Relaxed structures from a DFT study of B on Ga's site at the intrinsic stacking fault on (111) in GaP (F-43m)

They can include metastable forms, forms that only their symmetry keeps from distorting, and reference structures, such as a clean host or a free molecule. Many lattices were held, and may come from another functional. Learned potentials proposed many of the starting structures, and made any amorphous part.

A periodic cell with the fault and a point defect at one site (1 B, 95 Ga and 96 P atoms), relaxed in r2SCAN:
192
Lattice="11.5961 -6.695 0 0 13.3901 0 0 0 25.2799" pbc="T T T"
P 9.66 -3.346 2.348
P 5.801 3.349 2.349
P 1.932 10.038 2.348
P 5.799 -3.348 2.358
P -0.001 -0.001 2.351
P 3.866 0 2.35
P 7.732 -0.002 2.357
P 1.933 3.348 2.35
P 9.661 3.347 2.357
P 0 6.697 2.358
P 3.865 6.697 2.357
P 7.729 6.693 2.357
Ga 11.592 -4.461 3.136
Ga 5.797 -1.115 3.146
Ga 3.869 2.234 3.136
Ga 1.933 5.578 3.146
Ga 9.664 5.579 3.146
Ga 1.933 12.27 3.136
Ga 7.733 -4.466 3.152
Ga 9.666 -1.118 3.152
Ga 7.728 2.229 3.152
Ga 5.795 5.578 3.152
Ga -0.001 8.93 3.152
Ga 3.865 8.93 3.152
P 11.592 -4.462 5.504
P 5.798 -1.116 5.516
P 9.67 -1.12 5.524
P 3.869 2.234 5.504
P 7.724 2.226 5.524
P 11.594 2.239 5.524
P 1.932 5.579 5.516
P 5.79 5.576 5.524
P 9.663 5.579 5.516
P 3.866 8.935 5.524
P 7.736 8.921 5.524
P 1.932 12.27 5.504
Ga 9.674 -5.585 6.319
Ga 3.864 -2.219 6.319
Ga 7.732 -2.233 6.305
Ga 1.932 1.116 6.266
Ga 5.787 1.11 6.319
Ga 9.663 1.115 6.312
Ga 0.01 4.456 6.319
Ga 3.854 4.457 6.319
Ga 7.729 4.462 6.305
Ga 1.932 7.812 6.305
Ga 5.797 7.811 6.312
Ga 0 11.17 6.319
P 1.932 1.116 8.623
P 9.687 -5.588 8.694
P 3.86 -2.207 8.694
P 7.728 -2.231 8.67
P 5.774 1.107 8.694
P 9.663 1.115 8.681
P 0.019 4.446 8.694
P 3.846 4.447 8.694
P 7.732 4.464 8.67
P 1.932 7.808 8.67
P 5.798 7.811 8.681
P 0.004 11.183 8.694
Ga 5.79 -3.34 9.467
Ga 9.662 -3.348 9.46
Ga 0.049 0.028 9.521
Ga 3.815 0.029 9.521
Ga 7.721 0.001 9.467
Ga 1.933 3.29 9.521
Ga 5.798 3.348 9.459
Ga 9.67 3.355 9.467
Ga 0.003 6.684 9.467
Ga 3.862 6.685 9.467
Ga 7.74 6.697 9.467
Ga 1.932 10.041 9.46
P 5.758 -3.312 11.843
P 9.651 -3.341 11.833
P 7.679 0.017 11.843
P 5.811 3.355 11.833
P 9.704 3.383 11.843
P 0.01 6.642 11.843
P 3.854 6.642 11.843
P 7.782 6.712 11.843
P 1.933 10.028 11.833
P 0.243 0.14 11.925
P 3.621 0.14 11.926
P 1.933 3.067 11.925
Ga 9.75 -5.563 12.631
Ga 3.808 -2.166 12.631
Ga 7.716 -2.224 12.631
B 1.932 1.116 12.614
Ga 5.712 1.132 12.631
Ga 9.663 1.115 12.623
Ga 0.028 4.381 12.63
Ga 3.837 4.381 12.631
Ga 7.746 4.472 12.631
Ga 1.932 7.794 12.631
Ga 5.798 7.811 12.623
Ga 0.057 11.224 12.631
P 1.933 1.116 14.705
P 9.668 -5.576 15.002
P 3.861 -2.23 15.002
P 7.731 -2.231 15.006
P 5.795 1.12 15.002
P 9.663 1.116 14.999
P 0 4.459 15.001
P 3.867 4.458 15.002
P 7.732 4.464 15.005
P 1.933 7.81 15.006
P 5.799 7.811 14.999
P 0.006 11.16 15.002
Ga 0.041 0.023 15.716
Ga 3.827 0.023 15.716
Ga 1.933 3.302 15.715
Ga 5.797 -3.347 15.789
Ga 9.665 -3.347 15.796
Ga 7.729 0.002 15.789
Ga 5.799 3.348 15.796
Ga 9.666 3.349 15.789
Ga 0 6.693 15.789
Ga 3.866 6.693 15.789
Ga 7.734 6.697 15.789
Ga 1.934 10.043 15.796
P 0.025 0.014 18.102
P 3.842 0.014 18.102
P 1.934 3.32 18.102
P 9.663 -3.347 18.16
P 7.728 0.004 18.154
P 11.595 -0.004 18.154
P 5.799 3.348 18.16
P 9.669 3.348 18.154
P 3.868 6.691 18.154
P 7.734 6.699 18.154
P 1.933 10.042 18.16
P 5.794 10.043 18.154
Ga 7.729 -4.46 18.946
Ga 1.934 -1.109 18.933
Ga 5.78 -1.105 18.915
Ga 9.66 -1.115 18.946
Ga 0.006 2.229 18.933
Ga 3.861 2.229 18.933
Ga 7.734 2.235 18.946
Ga 1.933 5.557 18.915
Ga 5.803 5.58 18.946
Ga 9.684 5.591 18.915
Ga 0.002 8.923 18.946
Ga 3.865 8.923 18.947
P 7.729 -4.462 21.314
P 1.933 -1.113 21.304
P 5.789 -1.11 21.292
P 9.662 -1.115 21.314
P 0.003 2.23 21.304
P 3.864 2.23 21.304
P 7.733 2.233 21.314
P 1.933 5.568 21.292
P 5.801 5.58 21.314
P 9.674 5.585 21.292
P 0.001 8.925 21.314
P 3.865 8.925 21.314
Ga 9.666 -5.578 22.098
Ga 3.864 -2.23 22.098
Ga 7.723 -2.227 22.094
Ga 1.933 1.116 22.101
Ga 5.797 1.117 22.098
Ga 9.664 1.116 22.107
Ga 0.001 4.462 22.098
Ga 3.866 4.462 22.098
Ga 7.74 4.469 22.094
Ga 1.933 7.801 22.095
Ga 5.799 7.811 22.107
Ga 0.002 11.16 22.098
P 9.663 -5.579 24.469
P 3.865 -2.232 24.469
P 7.726 -2.229 24.466
P 1.933 1.116 24.47
P 5.799 1.116 24.469
P 9.664 1.116 24.476
P 0 4.463 24.469
P 3.866 4.464 24.469
P 7.736 4.466 24.466
P 1.933 7.805 24.467
P 5.798 7.811 24.476
P 0 11.158 24.469
Ga 5.798 -3.347 25.267
Ga 9.66 -3.346 25.257
Ga 0 0 25.262
Ga 3.866 0 25.261
Ga 7.73 0 25.266
Ga 1.933 3.348 25.261
Ga 5.802 3.35 25.258
Ga 9.664 3.348 25.266
Ga 0 6.694 25.267
Ga 3.865 6.694 25.266
Ga 7.731 6.695 25.266
Ga 1.933 10.039 25.257

A periodic cell with the fault and a point defect at one site (1 B, 95 Ga and 96 P atoms), relaxed in r2SCAN:
192
Lattice="11.5961 -6.695 0 0 13.3901 0 0 0 25.2799" pbc="T T T"
Ga 5.805 -3.351 -0.002
Ga 5.792 3.344 -0.002
Ga 0.001 6.703 -0.002
P 5.814 -3.356 2.371
P 9.666 -3.345 2.361
P 0.001 0 2.353
P 3.868 -0.002 2.361
P 7.732 0 2.353
P 5.784 3.339 2.371
P 9.662 3.347 2.361
P 1.933 3.35 2.361
P 0.001 6.712 2.371
P 3.867 6.695 2.353
P 7.731 6.693 2.361
P 1.936 10.042 2.361
Ga 1.933 -1.115 3.145
Ga 5.804 -1.119 3.148
Ga 9.666 -1.11 3.148
Ga 0.001 2.231 3.145
Ga 7.727 2.23 3.148
Ga 1.933 5.585 3.148
Ga 5.795 5.576 3.148
Ga 9.666 5.58 3.145
Ga 3.872 8.925 3.148
Ga 7.751 -4.474 3.177
Ga 3.848 2.221 3.177
Ga 0.001 8.948 3.177
P 1.935 -1.116 5.512
P 5.808 -1.121 5.516
P 9.666 -1.106 5.516
P 0.002 2.233 5.512
P 7.723 2.228 5.516
P 1.933 5.589 5.516
P 5.791 5.573 5.516
P 9.664 5.579 5.513
P 3.876 8.923 5.516
P 7.769 -4.484 5.558
P 3.83 2.21 5.559
P 0.002 8.969 5.559
Ga 3.87 -2.233 6.295
Ga 7.743 -2.239 6.308
Ga 5.788 1.111 6.308
Ga 9.666 1.129 6.309
Ga 0.002 4.467 6.295
Ga 3.857 4.456 6.308
Ga 7.729 4.462 6.295
Ga 1.933 7.823 6.309
Ga 5.811 7.806 6.308
Ga 9.716 -5.608 6.365
Ga 1.883 1.087 6.365
Ga 0.002 11.217 6.365
P 7.773 -2.264 8.672
P 3.877 -2.238 8.657
P 5.751 1.096 8.672
P 9.672 1.168 8.672
P 3.825 4.431 8.672
P 0.001 4.476 8.657
P 7.721 4.457 8.657
P 5.848 7.791 8.672
P 1.927 7.863 8.672
P 9.905 -5.718 8.758
P 1.692 0.976 8.758
P 0.001 11.436 8.758
B 0.001 0 9.446
Ga 5.815 -3.356 9.451
Ga 9.721 -3.413 9.458
Ga 3.781 -0.016 9.458
Ga 7.732 0 9.456
Ga 1.877 3.282 9.458
Ga 5.784 3.338 9.451
Ga 9.693 3.429 9.458
Ga 0.002 6.713 9.451
Ga 3.867 6.695 9.457
Ga 7.817 6.679 9.458
Ga 1.905 10.124 9.458
P 0 0 11.541
P 5.798 -3.348 11.827
P 9.667 -3.349 11.828
P 3.863 -0.003 11.828
P 7.731 -0.001 11.832
P 1.929 3.346 11.828
P 5.799 3.347 11.827
P 9.663 3.35 11.828
P 0 6.694 11.827
P 3.865 6.694 11.832
P 7.733 6.692 11.828
P 1.934 10.045 11.828
Ga 9.701 -5.602 12.549
Ga 1.895 1.094 12.549
Ga 0 11.201 12.549
Ga 3.865 -2.232 12.624
Ga 7.73 -2.235 12.623
Ga 5.796 1.117 12.622
Ga 9.666 1.116 12.623
Ga 0 4.463 12.624
Ga 3.866 4.46 12.622
Ga 7.731 4.463 12.624
Ga 1.93 7.811 12.623
Ga 5.8 7.812 12.622
P 9.684 -5.592 14.947
P 1.911 1.103 14.947
P 0 11.183 14.947
P 3.868 -2.234 14.998
P 7.733 -2.235 14.999
P 5.794 1.114 14.999
P 9.664 1.119 14.999
P 0 4.466 14.998
P 3.862 4.46 14.999
P 7.727 4.461 14.998
P 1.932 7.814 14.999
P 5.801 7.809 14.999
Ga 9.668 -3.362 15.77
Ga 5.8 -3.349 15.791
Ga 0 0 15.79
Ga 3.85 0.002 15.77
Ga 7.73 0 15.79
Ga 1.927 3.333 15.771
Ga 5.795 3.346 15.791
Ga 9.673 3.359 15.77
Ga 0 6.698 15.791
Ga 3.865 6.695 15.79
Ga 7.746 6.697 15.77
Ga 1.922 10.054 15.771
P 9.663 -3.355 18.143
P 3.858 0.003 18.144
P 1.931 3.34 18.144
P 9.668 3.351 18.144
P 7.736 6.698 18.144
P 1.926 10.046 18.144
P 5.797 -3.348 18.158
P -0.001 0 18.156
P 7.73 0 18.157
P 5.798 3.347 18.157
P -0.001 6.694 18.158
P 3.865 6.695 18.157
Ga 7.731 -4.464 18.944
Ga 1.932 -1.116 18.946
Ga 5.792 -1.113 18.941
Ga 9.663 -1.122 18.941
Ga -0.001 2.232 18.946
Ga 3.863 2.231 18.944
Ga 7.735 2.234 18.941
Ga 1.932 5.573 18.941
Ga 5.803 5.582 18.941
Ga 9.663 5.579 18.946
Ga -0.001 8.928 18.944
Ga 3.859 8.929 18.941
P 7.731 -4.464 21.313
P 1.933 -1.117 21.317
P 5.795 -1.115 21.313
P 9.663 -1.119 21.313
P -0.001 2.233 21.317
P 3.865 2.231 21.313
P 7.733 2.233 21.313
P 1.932 5.576 21.313
P 5.8 5.58 21.313
P 9.662 5.578 21.317
P -0.001 8.927 21.313
P 3.863 8.928 21.313
Ga 9.663 -5.579 22.107
Ga 3.866 -2.232 22.112
Ga 7.729 -2.232 22.104
Ga 1.933 1.116 22.107
Ga 5.798 1.117 22.104
Ga 9.664 1.114 22.104
Ga 0 4.464 22.112
Ga 3.867 4.463 22.104
Ga 7.73 4.463 22.112
Ga 1.932 7.809 22.104
Ga 5.797 7.812 22.104
Ga 0 11.158 22.107
P 9.663 -5.579 24.477
P 3.87 -2.234 24.484
P 7.731 -2.232 24.475
P 1.934 1.116 24.477
P 5.798 1.116 24.475
P 9.664 1.116 24.475
P 0 4.468 24.484
P 3.866 4.463 24.475
P 7.727 4.461 24.484
P 1.933 7.811 24.475
P 5.799 7.811 24.475
P 0 11.158 24.477
Ga 9.663 -3.347 25.27
Ga 0.001 0 25.266
Ga 3.867 0.001 25.27
Ga 7.731 0 25.265
Ga 1.934 3.348 25.27
Ga 9.664 3.347 25.27
Ga 3.866 6.695 25.265
Ga 7.73 6.696 25.27
Ga 1.933 10.042 25.27

A periodic cell with the fault and a point defect at one site (1 B, 95 Ga and 96 P atoms), relaxed in r2SCAN:
192
Lattice="11.5961 -6.695 0 0 13.3901 0 0 0 25.2799" pbc="T T T"
P 5.793 -3.344 2.342
P 9.663 -3.347 2.344
P 0 0 2.347
P 3.866 0 2.344
P 1.933 3.348 2.344
P 9.664 3.347 2.344
P 5.804 3.351 2.342
P 0 6.689 2.342
P 7.731 6.695 2.344
P 1.933 10.042 2.344
P 7.731 0 2.354
P 3.865 6.695 2.354
Ga 7.728 -4.461 3.132
Ga 1.934 -1.116 3.137
Ga 5.797 -1.116 3.143
Ga 9.664 -1.117 3.143
Ga 0 2.233 3.137
Ga 3.869 2.234 3.132
Ga 7.732 2.233 3.143
Ga 1.932 5.578 3.143
Ga 5.8 5.579 3.143
Ga 9.663 5.579 3.137
Ga 0 8.923 3.132
Ga 3.865 8.928 3.143
P 7.727 -4.461 5.503
P 1.934 -1.117 5.506
P 5.798 -1.118 5.515
P 9.665 -1.116 5.515
P 0 2.233 5.506
P 3.869 2.233 5.503
P 7.73 2.233 5.515
P 1.931 5.579 5.515
P 5.799 5.577 5.515
P 9.663 5.578 5.506
P 0 8.922 5.503
P 3.867 8.928 5.515
Ga 9.66 -5.577 6.29
Ga 3.864 -2.231 6.309
Ga 7.734 -2.233 6.306
Ga 1.937 1.118 6.29
Ga 5.797 1.114 6.306
Ga 9.664 1.118 6.306
Ga 0.001 4.461 6.309
Ga 3.864 4.462 6.306
Ga 7.733 4.464 6.31
Ga 1.934 7.813 6.306
Ga 5.8 7.809 6.306
Ga 0 11.154 6.29
P 9.661 -5.578 8.657
P 3.862 -2.23 8.681
P 7.736 -2.235 8.677
P 1.936 1.117 8.657
P 5.794 1.112 8.677
P 9.664 1.121 8.677
P 0.001 4.458 8.681
P 3.861 4.46 8.677
P 7.736 4.465 8.681
P 1.934 7.816 8.677
P 5.803 7.807 8.677
P 0.001 11.155 8.657
Ga 0.001 0 9.427
Ga 9.666 -3.359 9.482
Ga 5.799 -3.348 9.466
Ga 3.856 0.003 9.481
Ga 7.732 0 9.471
Ga 1.931 3.336 9.481
Ga 5.799 3.347 9.466
Ga 9.673 3.354 9.481
Ga 0.001 6.694 9.466
Ga 3.866 6.694 9.471
Ga 7.742 6.698 9.482
Ga 1.925 10.049 9.481
P 5.799 -3.348 11.843
P 0.001 0 11.795
P 5.799 3.347 11.843
P 0.001 6.695 11.843
P 9.669 -3.374 11.868
P 3.842 0.008 11.868
P 7.732 0 11.851
P 1.929 3.321 11.868
P 9.685 3.364 11.868
P 3.866 6.694 11.851
P 7.756 6.704 11.868
P 1.914 10.059 11.868
Ga 3.866 -2.232 12.638
Ga 7.737 -2.24 12.64
Ga 5.789 1.114 12.64
Ga 9.668 1.124 12.64
Ga 0.001 4.462 12.638
Ga 3.86 4.455 12.64
Ga 7.732 4.463 12.638
Ga 1.93 7.819 12.64
Ga 5.808 7.809 12.64
Ga 9.715 -5.609 12.697
Ga 1.883 1.086 12.696
Ga 0.001 11.216 12.697
P 7.769 -2.266 15.015
P 3.875 -2.237 15.012
P 5.75 1.1 15.015
P 9.676 1.166 15.015
P 3.829 4.428 15.015
P 0.001 4.473 15.013
P 7.723 4.458 15.012
P 5.848 7.795 15.015
P 1.923 7.86 15.015
P 9.906 -5.719 15.102
P 1.692 0.976 15.101
P 0.001 11.438 15.102
Ga 5.812 -3.355 15.798
Ga 9.715 -3.416 15.799
B 0.001 0 15.794
Ga 3.782 -0.01 15.799
Ga 7.732 0 15.791
Ga 1.883 3.279 15.799
Ga 5.786 3.34 15.798
Ga 9.699 3.425 15.799
Ga 0.001 6.71 15.798
Ga 3.867 6.695 15.791
Ga 7.816 6.685 15.799
Ga 1.9 10.12 15.799
P -0.001 0 17.86
P 9.664 -3.351 18.158
P 5.801 -3.349 18.162
P 3.862 0 18.158
P 7.731 -0.001 18.155
P 1.933 3.345 18.158
P 5.796 3.345 18.162
P 9.666 3.349 18.158
P 0 6.698 18.162
P 3.866 6.695 18.155
P 7.734 6.696 18.158
P 1.931 10.045 18.158
Ga 7.733 -4.465 18.949
Ga 1.892 -1.092 18.867
Ga 5.797 -1.116 18.942
Ga 9.665 -1.117 18.942
Ga 0 2.186 18.868
Ga 3.863 2.23 18.949
Ga 7.732 2.232 18.943
Ga 1.933 5.579 18.943
Ga 5.8 5.579 18.942
Ga 9.703 5.602 18.868
Ga 0 8.93 18.949
Ga 3.865 8.927 18.942
P 7.731 -4.464 21.315
P 1.908 -1.102 21.255
P 5.796 -1.113 21.309
P 9.662 -1.12 21.309
P 0 2.204 21.256
P 3.865 2.231 21.315
P 7.735 2.232 21.309
P 1.935 5.576 21.309
P 5.8 5.582 21.309
P 9.688 5.593 21.256
P 0 8.927 21.315
P 3.861 8.927 21.309
Ga 9.67 -5.583 22.088
Ga 3.846 -2.22 22.069
Ga 7.727 -2.231 22.101
Ga 1.927 1.112 22.088
Ga 5.8 1.119 22.102
Ga 9.665 1.113 22.102
Ga 0 4.441 22.069
Ga 3.869 4.464 22.102
Ga 7.75 4.474 22.069
Ga 1.931 7.808 22.102
Ga 5.796 7.814 22.101
Ga 0 11.166 22.088
P 3.855 -2.226 24.446
P 0 4.452 24.446
P 7.741 4.469 24.446
P 9.666 -5.581 24.46
P 7.729 -2.231 24.469
P 1.93 1.114 24.459
P 5.8 1.117 24.47
P 9.664 1.114 24.469
P 3.867 4.464 24.469
P 1.933 7.809 24.469
P 5.796 7.812 24.469
P 0 11.161 24.459
Ga 5.789 -3.342 25.249
Ga 5.807 3.353 25.249
Ga 0 6.685 25.249
Ga 9.664 -3.349 25.253
Ga 0 0 25.258
Ga 3.864 0.001 25.253
Ga 7.731 0 25.264
Ga 1.932 3.346 25.253
Ga 9.665 3.349 25.253
Ga 3.866 6.695 25.264
Ga 7.733 6.696 25.253
Ga 1.931 10.044 25.253

A periodic cell with the fault and a point defect at one site (1 B, 95 Ga and 96 P atoms), relaxed in r2SCAN:
192
Lattice="11.5961 -6.695 0 0 13.3901 0 0 0 25.2799" pbc="T T T"
Ga 9.684 -3.358 0.021
Ga 5.78 3.337 0.022
Ga 1.934 10.065 0.022
P 5.808 -3.35 2.36
P 9.702 -3.369 2.403
P 0 0 2.358
P 3.867 0 2.359
P 7.739 -0.005 2.36
P 1.933 3.349 2.358
P 5.761 3.326 2.404
P 9.656 3.345 2.36
P 0.003 6.705 2.36
P 3.865 6.704 2.36
P 7.725 6.69 2.36
P 1.934 10.086 2.404
Ga 5.802 -1.116 3.142
Ga 1.934 5.582 3.142
Ga 9.662 5.578 3.142
Ga 7.743 -4.467 3.152
Ga 1.934 -1.056 3.212
Ga 9.674 -1.123 3.152
Ga 0.052 2.203 3.212
Ga 3.815 2.203 3.212
Ga 7.721 2.227 3.152
Ga 5.79 5.573 3.152
Ga 0.002 8.939 3.152
Ga 3.865 8.939 3.152
P 7.777 -4.481 5.516
P 5.805 -1.119 5.507
P 9.702 -1.146 5.516
P 7.684 2.214 5.516
P 5.759 5.548 5.516
P 1.932 5.588 5.507
P 9.656 5.575 5.507
P 0.008 8.977 5.517
P 3.858 8.976 5.516
P 1.933 -0.839 5.608
P 0.239 2.094 5.608
P 3.626 2.093 5.608
Ga 9.747 -5.589 6.298
Ga 3.833 -2.154 6.298
Ga 7.744 -2.238 6.291
B 1.933 1.117 6.299
Ga 5.714 1.106 6.298
Ga 9.663 1.117 6.295
Ga 0.05 4.397 6.298
Ga 3.814 4.396 6.298
Ga 7.717 4.457 6.291
Ga 1.933 7.826 6.291
Ga 5.799 7.811 6.295
Ga 0.033 11.237 6.298
P 1.932 1.117 8.369
P 9.664 -5.58 8.656
P 3.864 -2.229 8.656
P 7.733 -2.232 8.655
P 5.796 1.116 8.656
P 9.662 1.117 8.659
P 0.001 4.463 8.656
P 3.863 4.463 8.656
P 7.728 4.463 8.655
P 1.932 7.814 8.655
P 5.797 7.811 8.658
P -0.001 11.161 8.656
Ga 5.8 -3.345 9.448
Ga 9.665 -3.348 9.447
Ga 0.037 0.022 9.374
Ga 3.827 0.022 9.375
Ga 7.729 -0.002 9.448
Ga 1.932 3.305 9.374
Ga 5.795 3.347 9.447
Ga 9.661 3.35 9.448
Ga 0.002 6.697 9.448
Ga 3.862 6.696 9.448
Ga 7.731 6.693 9.448
Ga 1.932 10.046 9.447
P 5.794 -3.345 11.825
P 9.66 -3.346 11.822
P 0.02 0.013 11.774
P 3.842 0.013 11.774
P 7.727 0.002 11.825
P 1.931 3.323 11.774
P 5.799 3.349 11.822
P 9.664 3.35 11.825
P -0.001 6.693 11.825
P 3.863 6.693 11.825
P 7.732 6.697 11.825
P 1.931 10.041 11.822
Ga 9.677 -5.582 12.601
Ga 3.859 -2.217 12.601
Ga 7.728 -2.23 12.622
Ga 1.931 1.116 12.623
Ga 5.782 1.113 12.601
Ga 9.662 1.116 12.623
Ga 0.009 4.453 12.601
Ga 3.853 4.453 12.601
Ga 7.731 4.465 12.622
Ga 1.931 7.809 12.622
Ga 5.796 7.811 12.623
Ga 0.003 11.173 12.601
P 9.668 -5.582 14.986
P 3.865 -2.225 14.986
P 7.732 -2.232 14.999
P 1.932 1.116 15
P 5.792 1.113 14.986
P 9.663 1.116 15.001
P 0.005 4.461 14.985
P 3.859 4.461 14.986
P 7.728 4.463 14.999
P 1.932 7.813 14.999
P 5.797 7.811 15.001
P -0.001 11.165 14.986
Ga 5.795 -3.344 15.788
Ga 9.668 -3.35 15.782
Ga -0.001 0.001 15.793
Ga 3.865 0.001 15.793
Ga 7.726 0.001 15.788
Ga 1.932 3.348 15.793
Ga 5.792 3.345 15.782
Ga 9.665 3.351 15.788
Ga 0.001 6.692 15.788
Ga 3.864 6.692 15.788
Ga 7.734 6.696 15.788
Ga 1.932 10.049 15.782
P 5.797 -3.346 18.158
P 9.665 -3.348 18.153
P -0.001 0 18.162
P 3.867 0 18.162
P 7.729 0.001 18.158
P 1.933 3.349 18.162
P 5.797 3.347 18.153
P 9.665 3.349 18.158
P 0.001 6.693 18.158
P 3.865 6.693 18.158
P 7.733 6.696 18.158
P 1.933 10.045 18.153
Ga 7.732 -4.462 18.947
Ga 9.663 -1.117 18.948
Ga 7.731 2.233 18.948
Ga 5.799 5.578 18.948
Ga 0.002 8.927 18.948
Ga 3.864 8.927 18.948
Ga 1.933 -1.116 18.952
Ga 5.8 -1.116 18.957
Ga 0 2.232 18.951
Ga 3.866 2.232 18.952
Ga 1.933 5.581 18.957
Ga 9.662 5.579 18.957
P 7.733 -4.463 21.318
P 1.934 -1.117 21.321
P 5.803 -1.118 21.329
P 9.665 -1.117 21.319
P 0 2.232 21.321
P 3.868 2.232 21.321
P 7.731 2.232 21.319
P 1.934 5.584 21.329
P 5.799 5.578 21.319
P 9.661 5.577 21.329
P 0.002 8.928 21.319
P 3.866 8.928 21.319
Ga 9.664 -5.579 22.115
Ga 3.867 -2.232 22.115
Ga 7.739 -2.235 22.122
Ga 1.934 1.116 22.109
Ga 5.8 1.116 22.115
Ga 9.665 1.116 22.108
Ga 0.001 4.464 22.115
Ga 3.867 4.464 22.115
Ga 7.725 4.46 22.122
Ga 1.934 7.819 22.122
Ga 5.799 7.811 22.108
Ga 0.001 11.157 22.115
P 3.869 -2.231 24.486
P 7.747 -2.24 24.496
P 1.934 1.116 24.478
P 5.801 1.114 24.486
P 9.665 1.116 24.477
P 0.003 4.466 24.486
P 3.866 4.466 24.486
P 7.717 4.455 24.496
P 1.934 7.829 24.496
P 5.8 7.811 24.477
P 9.664 7.809 24.485
P -0.001 11.159 24.486
Ga 5.805 -3.349 25.273
Ga 0.002 0.001 25.27
Ga 3.866 0.001 25.27
Ga 7.736 -0.004 25.273
Ga 1.934 3.347 25.27
Ga 9.659 3.346 25.273
Ga 0.003 6.701 25.273
Ga 3.866 6.701 25.273
Ga 7.728 6.691 25.273
